Relaxed structures: amorphous SiO2/HfO2 with an oxide layer of 50% Al and 50% Sm

Each slab has the added oxide between SiO2 below and HfO2 above. Learned potentials melted, quenched and relaxed it. DFT then relaxed only its middle, for up to 12 steps.

A slab (Al4Hf24O108Si24Sm4), relaxed in r2SCAN:
164
Lattice="10.5 0 0 0 10.5 0 0 0 29" pbc="T T F"
O 7.659 10.104 5.345
O 9.969 1.146 5.442
O 10.209 9.089 5.355
O 5.078 9.391 5.42
O 5.818 1.536 5.459
O 4.571 6.675 5.536
O 2.568 8.235 5.555
O 1.618 2.688 5.705
Si 6.171 0 5.921
O 4.926 4.071 5.906
O 2.42 5.132 5.946
Si 9.177 10.267 5.875
Si 4.148 8.184 6.009
O 7.561 3.459 6.094
Si 1.2 8.951 6.069
O 1.77 10.483 6.081
Si 0.911 1.338 6.211
Si 6.017 2.934 6.299
Si 4.015 5.354 6.324
Si 1.333 4.062 6.54
O 10.188 4.301 6.546
Si 8.727 3.839 7.184
O 0.701 8.116 7.373
O 9.097 10.41 7.515
O 6.209 0.022 7.551
O 4.386 8.223 7.632
O 0.667 1.459 7.811
O 5.759 2.565 7.87
O 4.184 5.686 7.933
O 8.077 5.046 8.045
O 1.819 3.884 8.061
O 8.884 2.545 8.157
Si 9.695 1.157 8.401
Si 5.887 1.155 8.661
Si 4.749 7.035 8.692
O 6.361 6.863 8.902
Si 0.97 7.788 8.908
O 1.251 6.239 9.139
Si 7.362 5.686 9.323
O 2.163 8.772 9.373
Si 1.633 4.644 9.507
O 4.584 0.816 9.566
O 7.171 1.117 9.617
O 9.892 0.773 9.958
O 0.227 4.025 10.083
O 10.334 8.301 10.065
O 8.579 6.348 10.192
O 4.119 7.293 10.17
O 6.561 4.727 10.345
O 2.781 4.526 10.594
O 7.737 8.865 10.553
Si 3.034 8.373 10.682
Si 8.832 7.782 10.8
Al 7.397 0.019 10.9
Si 4.423 0.542 11.175
O 3.628 9.645 11.38
O 8.553 3.626 11.53
Si 10.027 0.894 11.573
Si 10.15 3.8 11.566
O 1.88 7.814 11.747
O 5.9 0.15 11.796
Si 7.145 4.339 11.829
Si 0.468 8.578 11.756
O 3.731 1.701 11.976
O 0.521 10.153 12.022
O 8.53 0.619 12.138
O 0.148 2.295 12.093
O 9.599 7.875 12.256
O 6.193 3.256 12.501
Sm 3.847 3.82 12.485
O 10.442 5.026 12.529
O 7.232 5.725 12.731
Sm 6.614 1.258 13.69
O 2.074 4.121 13.881
Al 0.892 5.38 13.886
O 5.04 5.292 14.131
Si 6.513 5.977 14.2
O 0.865 7.042 14.474
O 4.812 2.339 14.623
O 6.434 7.483 14.78
O 5.303 10.225 15.01
O 7.344 4.977 15.277
O 7.944 1.063 15.428
Sm 1.347 2.86 15.61
O 0.059 5.024 15.636
Al 4.4 1.035 15.715
Al 5.512 8.644 15.755
Si 0.22 6.708 15.911
Sm 5.26 3.995 16.002
O 2.685 1.071 16.093
O 9.158 6.962 16.303
O 3.029 4.124 16.427
O 3.976 8.116 16.387
O 9.655 2.762 16.808
Hf 8.626 4.653 16.88
O 1.021 7.188 17.207
Hf 8.333 1.327 17.257
O 4.947 1.677 17.298
O 6.466 9.03 17.329
O 7.212 3.143 17.529
O 9.09 9.868 17.663
O 7.358 6.095 17.848
Hf 8.248 8.022 17.79
O 1.507 9.86 17.827
O 1.514 2.735 17.909
Hf 2.899 8.15 17.988
Hf 2.813 1.038 18.162
O 4.942 4.687 18.273
Hf 2.96 4.263 18.368
O 9.827 4.798 18.593
O 2.597 6.179 18.623
O 3.888 9.968 18.728
Hf 5.776 2.727 19.141
O 4.632 7.655 19.11
O 9.492 1.257 19.179
O 9.683 7.861 19.174
Hf 5.711 9.489 19.228
Hf 0.115 9.844 19.216
O 3.78 2.585 19.283
Hf 0.104 2.87 19.307
Hf 5.979 6.144 19.297
Hf 0.633 6.361 19.288
O 6.618 0.895 19.541
O 7.07 7.988 19.735
O 1.481 1.012 19.808
O 1.578 8.154 19.821
O 1.48 4.418 19.882
O 6.815 4.361 19.906
O 0.379 2.722 21.435
O 5.63 2.724 21.439
O 0.384 6.225 21.437
O 5.633 6.223 21.438
O 0.382 9.727 21.438
O 5.633 9.726 21.439
O 2.908 2.724 21.637
O 8.158 2.723 21.634
O 2.911 6.222 21.636
O 8.161 6.223 21.632
O 2.911 9.724 21.635
O 8.159 9.724 21.642
Hf 1.797 0.972 21.92
Hf 7.047 0.973 21.924
Hf 1.797 4.473 21.922
Hf 7.046 4.473 21.921
Hf 1.799 7.973 21.921
Hf 7.048 7.973 21.923
Hf 4.382 2.723 23.026
Hf 9.634 2.722 23.022
Hf 4.385 6.222 23.025
Hf 9.633 6.222 23.023
Hf 4.384 9.723 23.024
Hf 9.637 9.722 23.026
O 0.432 0.974 23.395
O 3.239 0.974 23.448
O 5.681 0.975 23.397
O 8.491 0.975 23.45
O 0.429 4.473 23.392
O 5.68 4.472 23.395
O 8.489 4.473 23.445
O 0.431 7.974 23.394
O 3.241 7.974 23.447
O 5.681 7.971 23.395
O 8.49 7.97 23.449
O 3.238 4.474 23.45

A slab (Al4Hf24O108Si24Sm4), relaxed in r2SCAN:
164
Lattice="10.5 0 0 0 10.5 0 0 0 29" pbc="T T F"
O 7.376 3.233 5.038
O 6.539 0.26 5.446
Si 7.037 1.801 5.823
O 9.09 5.178 5.938
O 6.461 5.6 5.992
Si 7.638 4.477 6.079
O 8.537 1.467 6.351
O 10.352 9.984 6.407
O 4.227 7.091 6.452
O 6.605 8.215 6.511
O 0.634 2.072 6.631
O 5.668 2.308 6.563
O 10.481 7.232 6.666
Si 6.073 9.755 6.663
Si 5.798 6.813 6.821
O 4.453 9.65 6.8
Si 9.944 0.983 6.937
O 2.06 8.692 6.933
O 3.15 3.108 7.028
O 0.946 4.693 7.04
Si 10.15 5.696 7.063
Si 0.469 8.68 7.183
Si 3.575 8.362 7.269
Si 1.544 3.213 7.369
O 7.687 3.846 7.577
Si 4.573 2.698 7.689
O 6.627 10.364 8.078
O 5.784 6.479 8.428
O 9.738 0.863 8.538
O 4.537 1.378 8.645
O 5.279 3.87 8.603
O 9.519 5.755 8.557
O 0.088 8.867 8.765
O 3.736 7.984 8.858
O 1.504 2.949 8.957
Si 6.876 3.673 8.961
Si 5.978 0.838 9.21
O 6.996 2.12 9.404
Si 10.436 10.292 9.544
Si 4.788 6.987 9.583
O 1.321 0.478 10.041
O 7.522 4.732 10.009
Si 8.834 5.692 10.006
O 4.009 5.773 10.346
Si 1.408 2.126 10.376
O 8.497 7.2 10.552
O 5.769 0.305 10.716
O 5.622 7.825 10.677
O 9.55 9.72 10.777
O 9.954 5.112 11.02
O 10.434 2.298 11.145
O 2.581 2.602 11.309
Si 9.335 8.258 11.445
O 0.283 7.495 11.803
Si 3.47 5.756 11.873
O 1.9 5.453 11.984
Si 0.351 5.865 12.115
Si 5.947 0.333 12.337
Si 5.307 7.86 12.266
O 3.7 7.332 12.376
O 7.503 0.334 12.704
Si 9.965 2.149 12.691
O 5.341 9.368 12.79
O 4.279 4.778 12.885
O 8.761 8.615 12.897
O 8.579 2.82 13.128
O 6.188 6.825 13.072
Sm 1.993 9.055 13.139
O 2.859 0.442 13.167
O 9.994 0.578 13.171
O 5.186 1.348 13.328
Sm 3.082 2.639 13.465
Si 8.697 10.127 13.534
O 0.647 2.942 13.583
O 10.306 5.492 13.582
Al 5.514 5.515 13.983
Al 4.158 0.173 14.541
Si 0.277 4.256 14.565
Al 7.923 3.201 14.706
O 6.719 4.474 14.686
O 3.543 9.008 14.817
O 0.719 9.211 14.814
O 8.479 9.963 15.101
O 1.693 4.654 15.181
O 4.662 6.197 15.379
O 3.324 1.43 15.487
O 9.539 3.724 15.485
O 5.532 10.188 15.694
O 7.428 2.093 15.991
Hf 4.763 8.235 16.282
O 6.808 7.632 16.404
O 3.805 3.681 16.629
Hf 2.968 5.474 16.648
O 10.092 7.526 16.629
Hf 1.272 8.885 16.602
Al 6.367 0.859 16.732
O 2.76 7.509 16.683
Hf 8.443 8.739 16.685
Sm 6.496 5.282 16.885
Sm 9.65 1.82 17.205
Hf 3.137 1.977 17.418
O 10.2 10.084 17.6
O 2.279 10.386 17.641
O 7.603 10.426 17.669
O 5.011 1.128 17.934
O 1.329 5.362 17.98
O 8.543 5.429 17.963
O 4.576 5.816 17.984
O 1.209 2.535 18.073
O 4.847 8.766 18.203
O 6.372 3.723 18.549
Hf 10.182 6.616 18.471
O 8.645 8.147 18.819
O 1.026 8.126 18.922
O 8.865 2.546 19.025
O 3.388 3.105 19.284
Hf 1.257 9.983 19.407
Hf 4.809 10.229 19.402
Hf 8.375 9.948 19.549
Hf 1.593 4.094 19.573
Hf 8.119 4.266 19.566
Hf 4.808 4.604 19.579
O 3.015 0.249 20.107
O 6.606 0.184 20.13
O 10.072 0.298 20.133
O 10.12 5.27 20.05
O 2.965 5.448 20.155
O 6.552 5.544 20.197
O 1.31 4.284 21.748
O 4.804 4.285 21.747
O 8.307 4.29 21.742
O 1.305 9.536 21.744
O 4.813 9.537 21.743
O 8.304 9.538 21.745
O 1.306 1.56 21.945
O 4.81 1.561 21.938
O 8.308 1.565 21.929
O 1.31 6.81 21.94
O 4.808 6.812 21.936
O 8.307 6.813 21.937
Hf 3.057 0.448 22.227
Hf 6.56 0.445 22.227
Hf 10.055 0.448 22.228
Hf 3.058 5.695 22.232
Hf 6.556 5.697 22.227
Hf 10.057 5.699 22.227
Hf 1.307 3.033 23.332
Hf 4.809 3.03 23.329
Hf 8.307 3.032 23.324
Hf 1.308 8.282 23.328
Hf 4.809 8.282 23.327
Hf 8.306 8.282 23.329
O 3.057 4.323 23.706
O 6.556 4.322 23.698
O 10.056 4.325 23.699
O 3.058 9.575 23.696
O 6.557 9.574 23.703
O 10.052 9.575 23.7
O 3.059 1.882 23.755
O 6.562 1.881 23.752
O 10.053 1.884 23.755
O 3.059 7.134 23.755
O 6.556 7.131 23.754
O 10.057 7.133 23.753

A slab (Al4Hf24O108Si24Sm4), relaxed in r2SCAN:
164
Lattice="10.5 0 0 0 10.5 0 0 0 29" pbc="T T F"
O 6.931 1.698 5.311
O 6.355 4.455 5.541
O 7.755 9.486 5.535
O 8.863 3.273 5.66
O 6.727 7.056 5.81
O 9.401 7.14 5.898
Si 7.271 3.165 5.955
Si 6.895 0.259 6.113
O 0.881 2.665 6.148
O 5.298 10.439 6.115
O 4.234 6.1 6.225
Si 8.002 7.991 6.197
Si 5.842 5.8 6.356
O 1.516 6.285 6.364
O 3.029 1.208 6.733
Si 10.006 3.238 6.797
O 3.01 3.944 6.755
Si 2.876 5.554 6.949
Si 10.464 6.344 6.904
Si 2.219 2.569 7.067
O 10.113 4.796 7.243
Si 4.367 0.51 7.318
O 7.133 3.147 7.568
O 7.339 0.576 7.671
O 8.03 8.326 7.781
O 6.109 5.636 7.943
O 9.803 2.257 8.116
O 5.075 1.674 8.221
O 10.271 7.116 8.328
O 4.183 9.731 8.28
Si 6.678 1.872 8.438
O 2.779 5.827 8.548
O 1.797 2.549 8.647
Si 8.895 7.682 8.986
Si 0.37 1.976 9.315
Si 6.335 6.273 9.4
O 5.277 7.529 9.464
Si 4.996 9.119 9.534
O 7.887 6.633 9.658
O 0.32 0.415 9.788
O 7.044 2.205 9.932
O 6.407 9.807 9.899
Si 2.42 5.87 10.141
O 9.422 8.691 10.114
O 6.111 5.187 10.563
O 0 2.793 10.653
O 1.181 5.011 10.712
O 2.356 7.407 10.735
O 3.991 9.532 10.765
O 3.612 5.108 10.871
Si 9.926 10.041 10.881
O 8.497 0.307 11.152
Si 7.063 10.118 11.361
Si 6.561 2.365 11.45
O 5.037 2.998 11.548
Si 4.953 4.632 11.525
Si 0.987 3.632 11.641
Si 3.254 8.382 11.68
O 6.129 0.86 11.968
O 2.246 2.704 12.082
O 7.547 3.22 12.297
O 4.495 7.546 12.299
O 0.096 9.799 12.297
O 6.955 8.911 12.388
Sm 3.632 0.979 12.622
O 2.64 9.348 12.795
O 0.216 4.107 13.005
O 5.049 5.139 13.05
Si 4.448 6.558 13.58
Sm 8.637 3.654 14.077
O 2.951 6.442 14.083
O 4.956 10.301 14.224
Sm 0.955 9.373 14.318
Hf 6.584 9.092 14.354
Sm 1.295 5.221 14.711
O 5.447 7.2 14.716
O 8.197 10.116 14.656
O 2.383 0.889 14.823
O 0.218 7.358 14.936
O 7.965 7.324 15.143
O 6.575 4.733 15.153
O 10.447 1.963 15.315
O 7.516 2.163 15.317
O 9.559 5.2 15.41
Si 9.408 6.78 15.688
Si 1.532 1.891 15.811
Al 6.609 6.352 15.779
O 2.182 3.393 15.902
Hf 8.876 0.818 16.017
O 2.792 8.887 16.137
Hf 4.166 10.476 16.131
O 4.693 1.879 16.271
Hf 6.123 3.258 16.368
O 5.984 9.389 16.373
O 10.26 9.805 16.409
O 2.194 5.843 16.937
Al 2.808 7.527 17.239
O 1.63 1.251 17.307
O 9.506 6.981 17.307
O 7.683 3.788 17.412
Al 2.816 4.234 17.425
O 6.67 6.655 17.509
O 4.599 4.393 17.626
O 8.24 1.229 17.88
Hf 10.351 8.779 18.108
O 4.325 7.509 18.166
O 4.461 10.37 18.236
Hf 5.945 8.816 18.294
O 1.55 7.737 18.475
O 8.227 8.89 18.523
O 1.503 3.743 18.572
Hf 8.198 6.54 19.081
Hf 1.278 1.749 19.187
Hf 8.136 3.417 19.202
O 9.549 4.966 19.217
Hf 5.012 5.818 19.168
Hf 1.056 5.813 19.262
O 10.42 10.376 19.278
Hf 8.332 0.194 19.52
Al 4.962 0.962 19.608
O 6.853 4.954 19.608
O 3.03 5.612 19.561
O 6.367 10.185 19.744
O 3.209 1.857 19.782
O 6.455 2.198 19.786
O 9.846 2.309 19.832
O 6.396 7.435 19.844
O 9.993 7.404 19.827
O 1.258 0.974 21.441
O 4.761 0.974 21.441
O 8.256 0.968 21.438
O 1.252 6.223 21.439
O 4.759 6.225 21.436
O 8.262 6.218 21.437
O 1.259 3.499 21.63
O 4.758 3.5 21.627
O 8.258 3.494 21.633
O 1.258 8.749 21.63
O 8.26 8.745 21.63
O 4.758 8.751 21.628
Hf 3.008 2.383 21.922
Hf 6.507 2.381 21.923
Hf 10.009 2.38 21.922
Hf 3.007 7.635 21.92
Hf 6.507 7.632 21.918
Hf 10.008 7.629 21.923
Hf 1.258 4.967 23.021
Hf 4.758 4.968 23.018
Hf 8.258 4.966 23.021
Hf 1.259 10.216 23.023
Hf 4.759 10.217 23.021
Hf 8.258 10.214 23.021
O 3.008 1.008 23.393
O 6.509 1.008 23.397
O 10.006 1.006 23.393
O 3.009 3.818 23.448
O 6.505 3.818 23.448
O 10.009 3.815 23.448
O 3.006 6.258 23.389
O 6.508 6.259 23.389
O 10.005 6.256 23.398
O 3.009 9.066 23.449
O 6.507 9.066 23.445
O 10.009 9.065 23.449

A slab (Al4Hf24O108Si24Sm4), relaxed in r2SCAN:
164
Lattice="10.5 0 0 0 10.5 0 0 0 29" pbc="T T F"
O 0.493 5.216 5.168
O 2.573 7.153 5.356
O 10.473 7.84 5.611
O 10.097 2.412 5.771
Si 1.056 6.641 5.793
O 5.292 7.533 5.875
O 3.752 9.564 5.908
O 7.954 8.522 6.021
Si 0.107 3.94 6.16
O 7.368 5.939 6.236
Si 3.743 7.962 6.208
O 5.491 1.182 6.374
Si 6.806 7.455 6.491
O 10.063 10.273 6.498
O 2.925 1.389 6.647
Si 9.496 8.738 6.563
Si 4.159 0.345 6.8
O 8.011 1.134 6.908
Si 9.605 1.288 6.88
O 1.523 3.655 6.864
O 6.892 3.44 7.028
O 9.396 4.462 7.098
Si 6.64 1.864 7.305
Si 7.82 4.749 7.261
O 1.114 6.364 7.385
Si 2.595 2.684 7.537
O 3.295 7.754 7.772
O 3.906 3.559 7.856
O 6.683 7.696 8.103
O 9.544 8.254 8.124
O 5.128 5.672 8.325
O 4.412 10.347 8.336
O 10.08 1.79 8.374
Si 2.109 6.927 8.517
O 7.615 5.301 8.779
O 6.284 1.548 8.871
O 2.072 2.208 8.973
Si 4.027 4.717 8.977
Si 6.416 6.373 8.987
O 0.935 10.251 9.016
O 2.724 5.64 9.269
Si 0.062 8.894 9.275
Si 0.778 1.339 9.371
O 1.228 7.801 9.549
Si 5.203 0.548 9.574
O 4.442 4.078 10.365
O 4.254 1.442 10.482
O 6.196 6.685 10.545
O 9.696 9.228 10.586
O 5.761 9.857 10.571
O 0.562 1.557 10.937
Si 4.46 2.788 11.377
O 5.984 2.824 11.975
Si 5.918 6.496 12.108
Si 9.306 9.414 12.141
Si 6.189 9.627 12.11
O 7.778 10.009 12.232
O 3.268 2.821 12.447
Si 0.058 1.567 12.452
O 4.414 5.945 12.488
O 9.153 2.276 12.621
O 1.709 6.604 12.68
O 5.977 8.073 12.663
O 9.408 7.991 12.816
O 7.072 5.68 12.87
O 10.297 10.463 12.919
O 5.457 0.037 13.199
Si 3.034 6.007 13.368
Al 0.166 7.011 13.372
Sm 7.194 2.056 13.49
O 1.063 2.043 13.657
O 9.688 5.577 13.8
Al 2.756 2.868 14.099
Si 8.062 5.35 14.148
O 2.602 4.667 14.174
O 3.466 7.284 14.455
O 7.962 3.831 14.646
O 4.286 2.045 14.731
O 0.842 8.025 14.82
O 7.523 6.34 15.349
Sm 5.744 7.704 15.304
Hf 4.482 0.394 15.416
Sm 0.564 0.744 15.496
Sm 0.431 4.505 15.585
Si 2.329 7.733 15.593
O 2.614 9.822 15.601
O 9.319 9.619 15.712
O 2.021 2.652 15.789
O 6.066 9.765 15.999
O 1.912 6.232 16.116
Al 10.036 8.09 16.217
O 9.83 6.364 16.327
O 9.08 1.455 16.687
O 3.421 7.902 16.942
O 3.888 0.846 17.439
O 9.308 4.293 17.42
O 6.322 7.365 17.377
O 0.926 8.453 17.383
Hf 8.184 10.167 17.356
Hf 8.111 6.154 17.487
O 6.728 1.159 17.615
O 3.901 4.405 17.6
O 6.78 4.43 17.605
O 1.27 0.918 17.744
O 1.399 4.344 17.742
O 8.838 8.18 17.673
Hf 2.709 2.66 17.845
Hf 8.035 2.783 17.896
Hf 2.601 9.757 17.926
Hf 2.74 5.972 17.961
O 9.583 10.233 18.917
Hf 5.388 0.886 19.077
Hf 5.422 4.442 19.069
Hf 5.603 7.904 19.146
O 4.263 9.526 19.089
O 4.314 2.601 19.209
O 9.555 2.572 19.248
Hf 0.013 4.477 19.155
O 9.497 6.245 19.156
O 4.3 6.319 19.23
Hf 10.372 8.21 19.159
Al 0.223 1.153 19.325
O 6.825 9.655 19.407
O 1.499 6.271 19.512
O 1.551 2.59 19.578
O 6.813 2.745 19.59
O 6.854 6.204 19.574
O 1.535 9.548 19.602
O 0.405 0.943 21.2
O 5.654 0.946 21.204
O 0.406 4.444 21.197
O 5.655 4.45 21.207
O 0.403 7.943 21.197
O 5.654 7.946 21.207
O 2.934 0.942 21.404
O 8.184 0.942 21.391
O 2.936 4.441 21.401
O 8.185 4.442 21.392
O 2.935 7.944 21.402
O 8.181 7.94 21.399
Hf 1.822 2.692 21.686
Hf 7.069 2.692 21.682
Hf 1.822 6.192 21.682
Hf 7.067 6.19 21.69
Hf 1.821 9.691 21.685
Hf 7.069 9.692 21.684
Hf 4.409 0.942 22.792
Hf 9.655 0.94 22.783
Hf 4.407 4.442 22.793
Hf 9.658 4.439 22.782
Hf 4.407 7.942 22.794
Hf 9.658 7.939 22.783
O 0.453 2.695 23.157
O 3.262 2.692 23.218
O 5.705 2.695 23.159
O 8.511 2.69 23.206
O 0.453 6.189 23.154
O 3.261 6.193 23.213
O 5.704 6.193 23.169
O 8.512 6.188 23.211
O 0.454 9.688 23.157
O 3.263 9.693 23.217
O 5.706 9.695 23.163
O 8.513 9.693 23.206

A slab (Al4Hf24O108Si24Sm4), relaxed in r2SCAN:
164
Lattice="10.5 0 0 0 10.5 0 0 0 29" pbc="T T F"
O 1.396 0.926 5.285
O 4.021 1.155 5.327
O 2.792 8.955 5.332
O 6.609 2.054 5.481
O 0.823 3.657 5.591
Si 2.76 0.124 5.746
O 9.337 1.757 5.733
O 4.261 6.503 5.782
O 4.731 3.863 5.856
Si 0.438 2.083 5.976
Si 5.057 2.26 6.013
O 1.676 6.366 6.18
Si 2.963 7.455 6.163
O 9.622 5.495 6.392
Si 7.914 2.068 6.486
Si 0.707 5.04 6.529
Si 5.08 5.308 6.581
O 6.716 5.609 6.593
O 8.079 3.522 7.19
Si 8.201 5.135 7.162
O 2.84 0.066 7.365
O 0.707 1.94 7.558
O 5.08 1.998 7.626
O 3.342 8.028 7.64
O 7.493 1.018 7.676
O 5.368 9.921 7.94
O 1.086 4.467 8.041
O 4.499 5.243 8.11
Si 3.788 9.513 8.133
Si 6.01 0.874 8.355
O 8.447 5.785 8.619
Si 0.792 3.009 8.76
O 2.183 2.774 9.542
O 10.043 2.708 9.744
Si 4.705 5.477 9.669
O 7.87 8.169 9.836
O 3.647 9.303 9.776
O 9.302 0.101 9.95
O 6.062 1.297 9.893
O 6.16 6.098 9.926
Si 7.741 6.504 9.931
O 3.581 6.564 10.095
O 10.355 8.296 10.442
O 4.358 4.121 10.463
Si 8.986 9.127 10.553
Si 9.621 1.5 10.78
Si 3.17 3.048 10.781
Si 3.559 7.978 10.786
O 0.93 5.974 11.093
O 3.805 1.694 11.272
O 8.338 6.037 11.337
Si 6.592 1.455 11.39
O 8.143 1.88 11.368
O 2.136 8.344 11.534
Si 0.697 7.529 11.575
O 0.172 1.375 11.98
O 2.198 3.672 11.973
O 4.618 8.193 11.973
O 6.23 10.465 12.042
O 8.594 9.421 12.135
Si 1.427 5.063 12.345
Sm 3.441 10.355 12.297
O 6.066 2.388 12.615
O 10.478 7.528 12.998
Si 7.313 9.751 13.043
O 2.461 6.051 13.077
O 0.179 4.545 13.254
Sm 8.954 6.058 13.382
Al 5.049 7.987 13.722
O 6.785 8.409 13.73
Sm 0.961 2.347 13.833
O 2.569 0.879 13.927
Si 6.477 1.976 14.132
O 7.527 0.523 14.191
O 4.655 6.429 14.348
O 4.234 9.412 14.334
Si 3.129 5.93 14.567
O 7.379 3.139 14.753
O 5.267 1.541 15.04
O 2.808 4.431 15.05
O 7.448 6.262 15.298
O 10.251 1.095 15.432
O 2.393 7.022 15.544
Hf 3.725 0.402 15.622
O 8.556 8.771 16.013
Hf 8.574 0.394 16.209
O 2.373 1.844 16.21
Si 7.366 7.622 16.233
Hf 7.238 4.423 16.276
O 9.215 4.19 16.497
O 5.947 8.249 16.599
O 2.116 9.813 16.595
Al 1.018 0.793 16.698
O 5.395 4.015 17.001
Sm 2.668 3.904 17.21
Hf 2.387 7.901 17.261
O 8.118 1.795 17.509
O 4.689 0.213 17.583
O 8.014 6.963 17.639
O 10.187 10.34 17.645
O 3.412 6.007 17.902
O 0.5 7.702 17.993
O 0.682 2.103 18.057
O 7.454 9.866 18.052
Al 5.632 9.089 18.228
Hf 9.555 3.539 18.326
Hf 9.171 8.623 18.291
O 7.455 4.317 18.386
O 0.786 4.73 18.417
O 3.898 8.482 18.51
Al 5.538 3.637 18.717
O 3.795 2.877 18.907
O 6.077 7.536 19.331
Hf 7.538 0.915 19.44
Hf 4.144 0.96 19.384
Hf 0.309 0.791 19.533
O 6.029 2.156 19.542
Hf 7.483 6.075 19.501
Hf 0.415 6.309 19.554
Hf 4.147 6.721 19.551
O 2.237 0.164 19.834
O 9.234 2.074 19.833
O 9.138 7.366 19.843
O 5.573 5.006 19.931
O 5.728 10.138 19.938
O 9.294 4.864 19.997
O 2.199 6.961 20.031
O 9.272 9.968 19.978
O 0.485 0.775 21.637
O 3.995 0.775 21.64
O 7.485 0.775 21.64
O 0.49 6.026 21.637
O 3.993 6.024 21.639
O 7.487 6.025 21.639
O 0.49 3.495 21.826
O 3.992 3.494 21.828
O 7.494 3.495 21.83
O 0.485 8.746 21.841
O 3.989 8.745 21.838
O 7.484 8.744 21.839
Hf 2.241 4.609 22.115
Hf 5.742 4.612 22.115
Hf 9.241 4.609 22.117
Hf 2.237 9.857 22.122
Hf 5.737 9.862 22.127
Hf 9.234 9.858 22.124
Hf 0.488 2.022 23.221
Hf 3.989 2.023 23.222
Hf 7.489 2.024 23.224
Hf 0.486 7.269 23.227
Hf 3.988 7.27 23.227
Hf 7.484 7.269 23.228
O 2.237 0.723 23.594
O 5.738 0.727 23.603
O 9.235 0.724 23.596
O 2.238 3.165 23.64
O 5.74 3.169 23.642
O 9.242 3.167 23.646
O 2.237 5.97 23.593
O 5.738 5.972 23.597
O 9.238 5.972 23.595
O 2.237 8.412 23.649
O 5.734 8.416 23.656
O 9.233 8.413 23.651

A slab (Al4Hf24O108Si24Sm4), relaxed in r2SCAN:
164
Lattice="10.5 0 0 0 10.5 0 0 0 29" pbc="T T F"
O 1.267 0.123 5.298
O 0.49 7.967 5.402
O 6.557 0.323 5.492
O 2.345 2.781 5.47
O 9.202 10.196 5.539
O 3.813 0.568 5.61
O 9.549 5.747 5.791
Si 2.338 1.19 5.927
O 5.148 8.707 5.899
Si 0.176 9.542 5.87
O 1.743 5.409 5.955
O 7.135 4.186 6.116
O 4.388 4.452 6.183
Si 0.481 6.482 6.188
O 7.004 6.656 6.212
Si 5.132 10.328 6.155
Si 2.765 4.144 6.325
Si 7.849 10.387 6.423
Si 8.097 5.47 6.492
Si 6.256 7.944 6.83
Si 5.749 4.013 7.006
O 7.51 8.94 7.094
O 1.971 1.234 7.511
O 0.181 9.492 7.484
O 5.652 2.505 7.56
O 7.8 0.941 7.685
O 5.297 0.058 7.781
O 0.517 6.892 7.762
O 2.685 3.723 7.895
O 8.501 5.274 8.067
O 5.387 7.601 8.161
Si 6.307 1.23 8.332
O 5.978 4.854 8.397
Si 2.272 2.344 8.641
Si 0.326 8.301 8.552
Si 7.388 5.062 9.215
O 9.425 8.027 9.353
O 0.984 2.723 9.52
Si 4.735 7.692 9.636
O 3.7 8.942 9.604
O 3.376 1.769 9.67
O 1.204 8.998 9.688
O 6.361 1.202 9.92
O 3.881 6.343 10.047
O 7.779 3.795 10.126
O 7.492 6.382 10.13
Si 8.737 7.332 10.627
Si 2.475 9.048 10.641
O 1.675 5.004 10.768
Si 1.013 3.509 10.935
O 5.647 8.088 10.899
Si 3.237 1.465 11.255
Si 2.79 6.143 11.267
O 10.02 3.18 11.447
Si 6.252 1.246 11.535
O 9.829 6.479 11.469
O 2.614 10.461 11.488
Si 8.404 3.436 11.592
O 2.338 7.716 11.582
O 8.091 8.416 11.634
O 2.196 2.664 11.841
O 4.706 1.702 11.877
O 7.432 2.219 12.074
Si 6.559 8.667 12.097
O 6.421 10.297 12.21
O 8.376 4.684 12.602
O 3.384 5.615 12.662
Si 9.667 5.665 12.894
O 0.585 5.006 13.349
O 6.147 8.074 13.529
Hf 2.9 3.83 13.735
O 4.805 3.969 14.057
O 9.243 6.662 14.101
O 3.049 1.895 14.34
Sm 4.815 6.403 14.649
O 0.191 1.405 14.79
O 8.16 2.926 14.838
O 5.652 1.382 15.004
O 6.718 5.417 15.076
Sm 1.598 10.411 15.243
Hf 6.404 3.388 15.361
O 2.516 4.713 15.42
Si 4.158 1.723 15.54
Sm 0.728 6.146 15.456
Al 8.136 6.337 15.512
Sm 6.535 9.6 15.458
Al 9.296 1.887 15.635
O 1.906 8.047 15.727
O 4.668 8.274 15.94
O 8.331 0.459 16.084
O 7.968 7.931 16.229
O 9.297 5.215 16.283
O 3.518 0.525 16.368
O 4.419 3.023 16.51
O 4.373 5.939 17.099
Hf 3.284 7.762 17.294
O 9.512 2.457 17.411
O 6.908 3.068 17.396
O 1.174 10.407 17.406
O 1.801 6.017 17.547
Hf 3.08 4.313 17.601
O 2.096 2.484 17.709
O 7.134 6.046 17.666
O 6.534 9.853 17.699
Hf 8.474 4.442 17.973
Hf 8.326 0.529 18.081
Al 2.865 0.742 18.085
Al 8.119 7.717 18.063
O 3.423 9.513 18.323
O 9.17 9.206 18.365
O 9.433 6.591 18.495
O 4.492 1.126 18.937
Hf 0.527 2.506 19.048
O 4.55 4.258 19.036
Hf 5.697 6.031 19.018
Hf 5.778 2.641 19.116
O 4.515 7.615 19.095
Hf 0.503 9.692 19.13
Hf 0.627 6.006 19.212
Hf 5.289 9.56 19.189
O 9.937 4.219 19.285
O 9.826 0.897 19.436
O 1.91 4.333 19.529
O 1.463 7.884 19.512
O 7.014 7.871 19.527
O 1.854 0.829 19.648
O 7.052 1.033 19.599
O 7.109 4.348 19.631
O 0.636 2.62 21.243
O 5.883 2.626 21.248
O 0.628 6.124 21.247
O 5.88 6.12 21.233
O 0.629 9.614 21.249
O 5.883 9.615 21.242
O 3.16 2.618 21.442
O 8.409 2.622 21.437
O 3.154 6.119 21.435
O 8.407 6.122 21.446
O 3.157 9.618 21.436
O 8.408 9.623 21.45
Hf 2.045 0.868 21.728
Hf 7.296 0.872 21.732
Hf 2.044 4.369 21.726
Hf 7.293 4.372 21.727
Hf 2.039 7.869 21.73
Hf 7.295 7.871 21.727
Hf 4.629 2.619 22.831
Hf 9.88 2.622 22.826
Hf 4.63 6.119 22.818
Hf 9.878 6.121 22.834
Hf 4.629 9.616 22.824
Hf 9.881 9.62 22.836
O 0.673 0.871 23.199
O 5.922 0.869 23.2
O 0.673 4.372 23.199
O 5.923 4.376 23.199
O 0.672 7.871 23.209
O 5.922 7.866 23.195
O 3.482 0.867 23.255
O 8.733 0.878 23.26
O 3.482 4.37 23.252
O 8.731 4.37 23.256
O 3.482 7.869 23.251
O 8.73 7.872 23.261
